Relaxed structures: WGe2 on CdSe(10-10)

The contact is strained to fit the semiconductor's face, in one or more orientations, and the learned potential PET-MAD chose the terminations. DFT then relaxed each cell, with the semiconductor's middle held.

A periodic cell with two interfaces (Cd28Ge40Se28W16), relaxed in r2SCAN:
112
Lattice="0 7.0889 0 -8.6922 0 0 -1.3802 0.1115 41.9815" pbc="T T T"
Se -8.692 0.879 0.627
Se -4.346 0.879 0.627
Cd -8.692 3.544 0.627
Cd -4.346 3.544 0.627
Se -8.692 4.424 3.136
Se -4.346 4.424 3.136
Cd -8.692 7.088 3.136
Cd -4.346 7.088 3.136
Se -6.519 0.879 4.391
Se -2.173 0.879 4.391
Cd -6.519 3.544 4.391
Cd -2.173 3.544 4.391
Cd -2.218 0.026 6.918
Se -6.504 4.431 6.88
Se -2.154 4.448 6.853
Cd -6.5 7.104 6.93
Cd -8.689 3.541 8.1
Cd -4.311 3.507 8.052
Se -8.713 0.88 8.153
Se -4.351 0.852 8.282
Se -4.237 4.39 10.533
Se -8.733 4.438 10.578
Cd -8.806 7.105 10.67
Cd -4.304 7.02 10.856
Cd -6.518 3.642 11.767
Se -6.603 0.909 11.912
Cd -2.159 3.675 12.112
Se -2.149 0.899 12.183
Ge -4.952 4.297 13.93
Ge -7.382 0.281 14.224
Ge -7.404 4.744 14.282
Ge -1.27 0.583 14.618
Ge -1.607 4.346 14.609
Ge -8.101 2.566 15.196
Ge -4.334 2.431 15.392
Ge -4.36 6.139 15.427
W -6.087 0.768 16.434
W -1.833 2.491 16.478
W -1.892 6.05 16.521
W -6.12 4.267 16.563
Ge -8.002 6.079 16.873
Ge -3.604 0.735 17.443
Ge -3.629 4.269 17.362
Ge -7.981 2.529 17.596
Ge -1.11 0.704 18.365
Ge -5.481 2.514 18.45
Ge -1.137 4.301 18.364
Ge -5.62 6.062 18.415
W -7.302 0.782 19.478
W -2.961 2.51 19.475
W -7.327 4.25 19.524
W -2.994 6.057 19.488
Ge -9.114 6.053 20.39
Ge -4.78 0.731 20.481
Ge -9.155 2.514 20.474
Ge -4.778 4.292 20.462
Ge -2.345 0.73 21.441
Ge -6.679 2.515 21.433
Ge -2.352 4.284 21.438
Ge -6.691 6.048 21.447
W -8.515 0.73 22.459
W -4.171 2.519 22.475
W -8.502 4.287 22.493
W -4.163 6.048 22.467
Ge -5.986 0.742 23.517
Ge -1.638 2.533 23.476
Ge -1.635 6.026 23.469
Ge -5.968 4.278 23.569
Ge -7.843 2.479 24.401
Ge -7.84 6.085 24.394
Ge -3.57 0.731 24.452
Ge -3.505 4.277 24.596
W -1.079 0.736 25.377
W -5.317 2.5 25.516
W -0.996 4.281 25.487
W -5.31 6.059 25.48
Ge -2.735 2.369 26.461
Ge -2.748 6.173 26.452
Ge -7.845 5.878 26.832
Ge -7.826 2.721 26.853
Ge -5.579 0.731 27.331
Ge -4.978 4.298 27.393
Ge -9.055 0.766 27.816
Ge -2.362 4.27 27.955
Se -5.738 4.539 29.838
Cd -5.728 0.234 29.878
Cd -1.27 0.284 30.202
Se -1.428 4.607 30.206
Cd -7.838 3.568 31.224
Se -3.553 0.998 31.303
Cd -3.678 3.655 31.33
Se -7.726 0.961 31.489
Cd -3.54 0.113 33.806
Se -7.91 4.517 33.752
Se -3.587 4.537 33.827
Cd -7.856 7.169 33.971
Se -5.671 1.008 35.116
Se -1.381 0.994 35.087
Cd -5.768 3.67 35.086
Cd -1.382 3.665 35.068
Cd -5.726 0.111 37.59
Cd -1.38 0.111 37.59
Se -5.726 4.535 37.59
Se -1.38 4.535 37.59
Se -7.899 0.991 38.845
Se -3.553 0.991 38.845
Cd -7.899 3.656 38.845
Cd -3.553 3.656 38.845
Cd -7.899 0.111 41.354
Cd -3.553 0.111 41.354
Se -7.899 4.535 41.354
Se -3.553 4.535 41.354

A periodic cell with two interfaces (Cd28Ge36Se28W18), relaxed in r2SCAN:
110
Lattice="4.3461 7.0889 0 -4.3461 7.0889 0 2.1768 3.5362 40.4816" pbc="T T T"
Se 0 0.879 0.627
Cd 0 3.544 0.627
Se 0 7.968 0.627
Cd 0 10.633 0.627
Se 0 4.424 3.136
Cd 0 7.088 3.136
Cd 4.346 7.089 3.136
Se 0 11.513 3.136
Cd 2.173 3.544 4.391
Se -2.173 7.968 4.391
Se 2.173 7.968 4.391
Cd 2.173 10.633 4.391
Se 2.175 4.424 6.877
Cd -2.171 7.1 6.907
Cd 2.175 7.083 6.891
Se 2.175 11.528 6.882
Cd -0.006 3.535 8.106
Cd 0.01 10.624 8.106
Se 0.011 7.966 8.167
Se 4.339 7.966 8.167
Se 0.143 4.423 10.587
Se -0.141 11.511 10.588
Cd 0.144 7.073 10.677
Cd 4.203 7.072 10.677
Cd 2.174 11.116 11.799
Se 2.174 8.397 11.851
Se -2.173 7.533 11.958
Cd -2.172 10.427 12.02
Ge -0.815 4.355 14.337
Ge 0.814 11.443 14.337
Ge 0.779 2.016 14.444
Ge 0.848 6.598 14.388
Ge 3.498 6.597 14.388
Ge -0.78 9.105 14.445
W -2.174 6.762 14.508
W 2.173 8.98 14.473
W 2.172 4.318 14.682
Ge -0.757 6.697 16.687
Ge 0.774 9.056 16.691
Ge 3.571 9.056 16.691
W 2.173 11.412 16.749
Ge 0.756 13.786 16.687
Ge 0.736 4.332 16.771
W 2.173 6.731 16.818
W -2.174 9.039 16.808
Ge -0.738 11.421 16.771
W 2.173 4.339 19.068
Ge 0.785 6.703 19.079
Ge 3.56 6.703 19.079
Ge -0.787 9.055 19.077
W 2.172 9.078 19.092
Ge 5.132 9.055 19.077
Ge 0.791 11.426 19.069
Ge 3.554 11.426 19.069
W 2.172 13.771 19.085
Ge 0.791 4.337 21.4
Ge -0.786 6.702 21.39
W 2.172 6.682 21.385
W -2.174 9.078 21.378
Ge 0.786 9.055 21.392
Ge 3.559 9.055 21.392
Ge -0.793 11.425 21.4
W 2.173 11.427 21.401
Ge 0.784 13.791 21.391
W 2.172 4.321 23.721
W 2.172 9.037 23.662
Ge 0.736 11.419 23.698
Ge 3.608 11.419 23.698
W 2.173 13.817 23.652
Ge 0.756 6.695 23.784
Ge 3.588 6.695 23.784
Ge -0.775 9.054 23.779
Ge 5.12 9.054 23.779
W 2.172 11.403 25.788
W 2.172 6.76 25.964
W -2.174 8.978 25.998
Ge 0.778 9.103 26.025
Ge 3.566 9.103 26.026
Ge 0.813 4.352 26.132
Ge -0.849 6.595 26.083
Ge -0.815 11.442 26.132
Ge 0.848 13.685 26.083
Se 2.172 7.532 28.513
Cd 2.172 10.432 28.451
Se 2.172 15.485 28.62
Cd 2.171 4.029 28.672
Cd -0.145 7.073 29.798
Cd 0.143 14.161 29.797
Se 0.139 11.51 29.888
Se 4.204 11.51 29.889
Se -0.007 7.962 32.31
Se 4.357 7.962 32.31
Cd -0.007 10.622 32.371
Cd 4.355 10.622 32.371
Se 2.174 4.434 33.599
Cd 2.175 7.096 33.572
Se 2.174 11.507 33.603
Cd 2.175 14.168 33.588
Se 2.177 7.96 36.09
Cd -2.169 10.625 36.09
Cd 2.177 10.625 36.09
Se 2.177 15.049 36.09
Cd 0.004 7.08 37.345
Se 0.004 11.504 37.345
Se 4.35 11.504 37.345
Cd 0.004 14.169 37.345
Se 0.004 7.96 39.854
Se 4.35 7.96 39.854
Cd 0.004 10.625 39.854
Cd 4.35 10.625 39.854

A periodic cell with two interfaces (Cd27Ge37Se28W18), relaxed in r2SCAN:
110
Lattice="4.3461 7.0889 0 -4.3461 7.0889 0 0.0246 -0.5166 40.525" pbc="T T T"
Se 0 0.879 0.627
Cd 0 3.544 0.627
Se 0 7.968 0.627
Cd 0 10.633 0.627
Cd 0 0 3.136
Se 0 4.424 3.136
Cd 0 7.088 3.136
Se 0 11.513 3.136
Cd -2.173 3.544 4.391
Cd 2.173 3.544 4.391
Se -2.173 7.968 4.391
Se 2.173 7.968 4.391
Se -2.162 4.469 6.849
Cd 2.181 7.048 6.886
Cd -2.175 7.134 6.893
Se 2.181 4.391 6.952
Cd -0.052 3.524 8.12
Cd 0.07 10.584 8.091
Se -0.008 0.88 8.153
Se 0.015 7.945 8.151
Se -0.258 4.44 10.642
Se 0.335 11.581 10.569
Cd -4.125 7.224 10.7
Cd -0.227 7.173 10.695
Se -2.153 8.575 11.837
Cd 2.25 4.396 11.936
Se 2.175 7.23 11.878
Ge -2.174 3.82 12.078
Ge 0.632 3.7 14.315
Ge -3.588 6.098 14.331
Ge -0.716 6.223 14.309
Ge -0.683 10.942 14.337
Ge -0.755 1.489 14.423
W 2.119 6.251 14.395
Ge 0.654 8.498 14.438
W -2.171 3.775 14.519
W -2.189 8.481 14.498
Ge -1.443 4.967 16.713
Ge 1.411 4.983 16.661
Ge -2.929 7.333 16.696
Ge 2.863 7.296 16.685
Ge -1.498 9.692 16.703
Ge 1.395 9.718 16.74
W -0.047 12.062 16.737
W -0.005 2.614 16.783
W -0.04 7.323 16.79
Ge -0.747 1.466 19.049
Ge -3.667 6.119 19.049
W -2.225 3.794 19.054
Ge 0.697 3.752 19.063
Ge -0.755 6.191 19.064
W 2.155 6.155 19.062
W -2.205 8.509 19.072
Ge 0.682 8.471 19.06
Ge -0.744 10.922 19.062
W -0.04 2.618 21.375
Ge -1.495 4.931 21.382
Ge 1.418 5.012 21.395
W -0.032 7.332 21.394
Ge 2.871 7.293 21.387
Ge -2.936 7.37 21.402
Ge -1.487 9.657 21.399
Ge 1.433 9.737 21.374
W -0.02 12.062 21.387
W -2.222 3.78 23.662
Ge 0.677 3.754 23.75
W 2.202 6.132 23.668
Ge -0.807 6.183 23.71
W -2.277 8.534 23.673
Ge 0.763 8.484 23.695
Ge -0.745 10.9 23.741
Ge -0.746 1.424 23.782
Ge -3.656 6.149 23.822
W -0.011 7.309 25.822
W -0.107 2.736 26.02
Ge 1.344 5.017 26.013
W -0.007 11.932 26.032
Ge -1.597 5.01 26.087
Ge -1.167 9.612 26.06
Ge 1.565 9.689 26.08
Ge 2.764 7.186 26.158
Ge -2.742 7.66 26.221
Se 0.024 3.514 28.545
Cd 0.083 6.413 28.502
Cd 0.011 -0.185 28.606
Se -0.003 11.293 28.66
Cd -2.061 10.014 29.841
Se -2.05 7.371 29.91
Se 2.129 7.462 29.935
Cd 2.088 10.117 29.865
Se 2.204 3.882 32.343
Se -2.159 3.897 32.381
Cd 2.214 6.545 32.405
Cd -2.166 6.556 32.41
Cd 0.029 3.03 33.615
Se 0.027 7.435 33.639
Cd 0.016 10.095 33.63
Se 0.022 0.37 33.651
Se 0.025 3.907 36.134
Cd 0.025 6.572 36.134
Se 0.025 10.996 36.134
Cd 0.025 13.661 36.134
Se -2.148 7.452 37.388
Se 2.198 7.452 37.388
Cd -2.148 10.116 37.388
Cd 2.198 10.116 37.388
Se -2.148 3.907 39.898
Se 2.198 3.907 39.898
Cd -2.148 6.572 39.898
Cd 2.198 6.572 39.898

A periodic cell with two interfaces (Cd41Ge57Se43W24), relaxed in r2SCAN:
165
Lattice="0 7.0889 0 -13.0384 0 0 0.9795 2.882 41.0911" pbc="T T T"
Se -8.692 0.879 0.627
Se -4.346 0.879 0.627
Se 0 0.879 0.627
Cd -8.692 3.544 0.627
Cd -4.346 3.544 0.627
Cd 0 3.544 0.627
Se -8.692 4.424 3.136
Se -4.346 4.424 3.136
Se 0 4.424 3.136
Cd -8.692 7.088 3.136
Cd -4.346 7.088 3.136
Cd 0 7.088 3.136
Se -10.865 0.879 4.391
Se -6.519 0.879 4.391
Se -2.173 0.879 4.391
Cd -10.865 3.544 4.391
Cd -6.519 3.544 4.391
Cd -2.173 3.544 4.391
Se -10.873 4.379 6.914
Se -6.401 4.393 6.895
Se -2.145 4.407 6.889
Cd -10.888 7.047 6.894
Cd -6.465 7.056 6.882
Cd -2.139 7.074 6.897
Cd -8.62 3.473 8.006
Se -8.673 0.82 8.073
Cd -0.019 3.481 8.148
Se -4.302 0.826 8.179
Cd -4.258 3.488 8.217
Se 0.005 0.814 8.252
Se -8.485 4.351 10.483
Cd -8.418 7.024 10.567
Se -0.065 4.325 10.688
Se -4.143 4.352 10.728
Cd -4.393 7.017 10.685
Cd -0.061 6.974 10.772
Cd -10.728 3.549 11.555
Se -10.757 0.832 11.695
Cd -6.392 3.384 11.851
Se -6.444 7.822 12.033
Se -2.222 7.817 12.129
Cd -2.103 3.402 12.176
Se -8.736 5.856 13.885
Ge -10.847 3.858 14.132
Ge -10.49 7.639 14.136
Ge -5.847 3.683 14.443
Ge -2.752 7.316 14.609
Ge -12.028 5.901 14.859
Ge -5.147 6.389 14.989
Ge -2.015 3.349 15.082
Ge -8.176 2.849 15.304
W -10.618 2.224 16.044
W -4.176 2.17 16.008
W -7.45 5.56 16.043
W -1.141 5.71 16.009
Ge -6.576 8.115 16.177
Ge -0.041 8.215 16.249
Ge -3.535 4.731 16.488
Ge -9.995 4.785 16.532
Ge -12.535 3.802 17.052
Ge -9.197 7.398 17.11
Ge -5.939 3.838 17.219
Ge -2.598 7.511 17.277
W -11.636 6.552 17.85
W -1.848 2.977 17.862
W -8.388 3.122 17.94
W -5.089 6.532 17.861
Ge -0.995 5.596 18.549
Ge -4.322 2.042 18.558
Ge -10.813 2.061 18.587
Ge -7.545 5.635 18.592
Ge -6.846 8.324 19.128
Ge -10.1 4.763 19.226
Ge -3.534 4.768 19.212
Ge -0.285 8.321 19.151
W -12.511 3.838 19.922
W -5.974 3.864 19.938
W -9.234 7.419 19.906
W -2.729 7.39 19.938
Ge -1.892 2.914 20.539
Ge -11.679 6.489 20.525
Ge -5.163 6.477 20.528
Ge -8.412 2.93 20.573
Ge -10.931 2.093 21.299
Ge -4.413 2.1 21.266
Ge -1.146 5.642 21.27
Ge -7.675 5.655 21.266
W -10.113 4.745 21.897
W -3.595 4.71 21.917
W -6.848 8.266 21.862
W -0.344 8.254 21.914
Ge 0.507 3.816 22.582
Ge -2.751 7.349 22.62
Ge -6.016 3.812 22.666
Ge -9.281 7.339 22.656
Ge -2.022 2.947 23.243
Ge -5.262 6.515 23.248
Ge -8.557 2.995 23.265
Ge -11.793 6.518 23.258
W -4.457 1.978 23.911
W -7.71 5.557 23.898
W -1.169 5.565 23.933
W -10.976 2.049 23.955
Ge -6.963 8.226 24.507
Ge -10.125 4.714 24.695
Ge -3.637 4.717 24.661
Ge -0.329 8.263 24.725
Ge 0.406 3.753 25.282
Ge -2.818 7.515 25.369
Ge -6.091 3.944 25.509
Ge -9.535 7.401 25.534
W -8.467 2.891 25.847
W -2.089 3.004 25.815
W -11.99 6.329 25.843
W -5.403 6.555 25.816
Ge -4.58 2.03 26.524
Ge -1.358 5.446 26.605
Ge -7.86 5.506 26.561
Ge -10.646 2.557 26.948
Ge -7.245 8.025 27.203
Ge -3.583 6.26 27.536
Ge -11.88 4.628 27.72
Ge -12.203 7.946 27.791
Ge -0.653 2.898 27.984
Cd -3.661 3.015 28.834
Cd -7.996 3.44 28.775
Se -3.246 7.406 29.622
Se -7.617 7.733 29.622
Se -12.005 7.648 30.126
Se -5.741 3.85 30.267
Se -10.133 3.853 30.259
Se -1.509 3.574 30.353
Cd -1.042 6.139 30.632
Cd -9.725 6.379 30.586
Cd -5.528 6.434 30.617
Cd -9.892 2.92 32.747
Cd -5.599 2.911 32.806
Cd -1.192 2.72 32.937
Se -1.201 7.171 33.085
Se -9.819 7.348 33.07
Se -5.511 7.34 33.074
Se -12.065 3.7 34.136
Se -7.742 3.735 34.147
Se -3.396 3.673 34.131
Cd -11.991 6.362 34.222
Cd -7.68 6.378 34.234
Cd -3.383 6.313 34.261
Cd -12.059 2.882 36.7
Cd -7.713 2.882 36.7
Cd -3.367 2.882 36.7
Se -12.059 7.306 36.7
Se -7.713 7.306 36.7
Se -3.367 7.306 36.7
Se -9.886 3.761 37.955
Se -5.54 3.761 37.955
Se -1.194 3.761 37.955
Cd -9.886 6.426 37.955
Cd -5.54 6.426 37.955
Cd -1.194 6.426 37.955
Cd -9.886 2.882 40.464
Cd -5.54 2.882 40.464
Cd -1.194 2.882 40.464
Se -9.886 7.306 40.464
Se -5.54 7.306 40.464
Se -1.194 7.306 40.464
